Relaxed structures: ZnS0.1875Te0.8125/MgSe0.875Te0.125 on ZnTe(001)

Each layer is strained to the substrate's lattice, and an alloy is one quasirandom cell.

Bulk MgSe0.875Te0.125, strained in its (001) plane (16 Mg, 14 Se and 2 Te atoms), relaxed in r2SCAN+rVV10:
32
Lattice="8.6083 0 0 0 8.6083 0 0 0 11.7268" pbc="T T T"
Mg 0.115 4.302 0.633
Mg 0.001 0.003 0.747
Mg 4.187 4.18 0.742
Mg 4.303 0.116 0.817
Se 2.133 0.02 2.225
Se 6.472 0.008 2.23
Te 6.484 4.27 2.232
Se 2.121 4.284 2.256
Mg 2.127 2.131 3.708
Mg 2.141 6.476 3.667
Mg 6.474 2.03 3.814
Mg 6.429 6.546 3.766
Se 0.024 2.129 5.181
Se 4.278 2.137 5.171
Se 0.008 6.479 5.153
Se 4.266 6.469 5.17
Mg 0.002 0.003 6.609
Mg 4.3 0 6.618
Mg 0 4.303 6.558
Mg 4.304 4.304 6.61
Se 2.138 0.014 8.014
Se 6.47 0.045 8.033
Se 2.129 4.281 8.022
Se 6.482 4.3 8.023
Mg 2.064 6.47 9.398
Mg 6.591 6.48 9.417
Mg 2.13 2.127 9.472
Mg 6.479 2.18 9.524
Se 4.282 2.129 10.928
Se 0.022 2.125 10.963
Se 0.033 6.485 10.968
Te 4.312 6.473 10.96

A superlattice of the two layers (24 Mg, 5 S, 21 Se, 22 Te and 24 Zn atoms), relaxed in r2SCAN:
96
Lattice="8.6083 0 0 0 8.6083 0 0 0 35" pbc="T T T"
Zn 0.01 4.325 0.624
Zn 4.286 4.269 0.679
Zn 4.107 0.031 0.823
Zn 0.179 8.594 0.771
Te 6.479 0.021 2.112
S 2.115 0.025 2.159
Te 2.12 4.28 2.156
Te 6.481 4.271 2.169
Zn 2.143 6.62 3.444
Zn 1.993 1.995 3.56
Zn 6.463 6.489 3.605
Zn 6.634 2.095 3.718
S 0.06 2.081 5.01
Te 4.258 2.096 4.987
Te 0.052 6.489 5.031
Te 4.25 6.51 5.023
Zn 0.035 4.114 6.312
Zn 4.275 4.283 6.432
Zn 0.143 0.14 6.454
Zn 4.118 0.024 6.594
S 2.11 0.029 7.876
Te 6.469 0.036 7.865
Te 2.122 4.278 7.902
Te 6.483 4.283 7.885
Zn 2.136 6.63 9.224
Zn 2.148 1.982 9.251
Zn 6.455 2.13 9.429
Zn 6.467 6.502 9.382
Te 0.054 2.111 10.85
Te 0.052 6.525 10.839
Te 4.244 2.097 10.852
Te 4.251 6.51 10.851
Zn 0.038 4.324 12.275
Zn 4.259 4.283 12.314
Zn 0.147 0.014 12.443
Zn 4.14 0.024 12.48
S 2.117 0.034 13.801
Te 6.475 0.024 13.818
Te 2.124 4.293 13.844
Te 6.478 4.28 13.787
Zn 2.134 6.655 15.119
Zn 2.004 1.978 15.227
Zn 6.468 6.455 15.277
Zn 6.618 2.147 15.377
S 0.052 2.086 16.659
Te 4.257 2.098 16.672
Te 0.051 6.505 16.715
Te 4.252 6.519 16.689
Mg 0.16 4.102 18.099
Mg 0.007 0.184 18.275
Mg 4.146 4.295 18.299
Mg 4.305 0.018 18.465
Te 6.509 4.28 19.709
Se 2.107 0.029 19.81
Se 6.507 0.028 19.8
Se 2.094 4.271 19.81
Mg 2.114 6.459 21.223
Mg 2.163 2.146 21.277
Mg 6.452 2.072 21.345
Mg 6.495 6.541 21.298
Se 0.021 2.14 22.708
Se 4.291 2.139 22.739
Se 0.021 6.464 22.737
Se 4.288 6.465 22.67
Mg 0.014 0.018 24.142
Mg 0.005 4.281 24.125
Mg 4.307 4.319 24.139
Mg 4.298 8.587 24.158
Se 2.143 0.018 25.568
Se 6.474 0.019 25.564
Se 2.143 4.278 25.566
Se 6.474 4.278 25.563
Mg 2.047 6.459 26.943
Mg 2.15 2.138 27.037
Mg 6.466 2.149 27.049
Mg 6.573 6.451 26.953
Se 0.012 2.132 28.494
Se 4.299 2.127 28.479
Se 0.013 6.471 28.503
Te 4.304 6.469 28.497
Mg 0.084 4.298 29.913
Mg 0.003 0.002 29.988
Mg 4.217 4.181 30.009
Mg 4.309 0.111 30.083
Se 2.134 0.012 31.46
Se 6.48 0.012 31.481
Se 2.127 4.287 31.482
Te 6.478 4.289 31.568
Mg 2.126 2.141 32.916
Mg 2.174 6.462 32.898
Mg 6.472 1.999 33.097
Mg 6.437 6.604 33.078
Se 0.057 2.101 34.426
Se 4.239 2.095 34.403
Se 0.06 6.508 34.383
Se 4.243 6.504 34.46
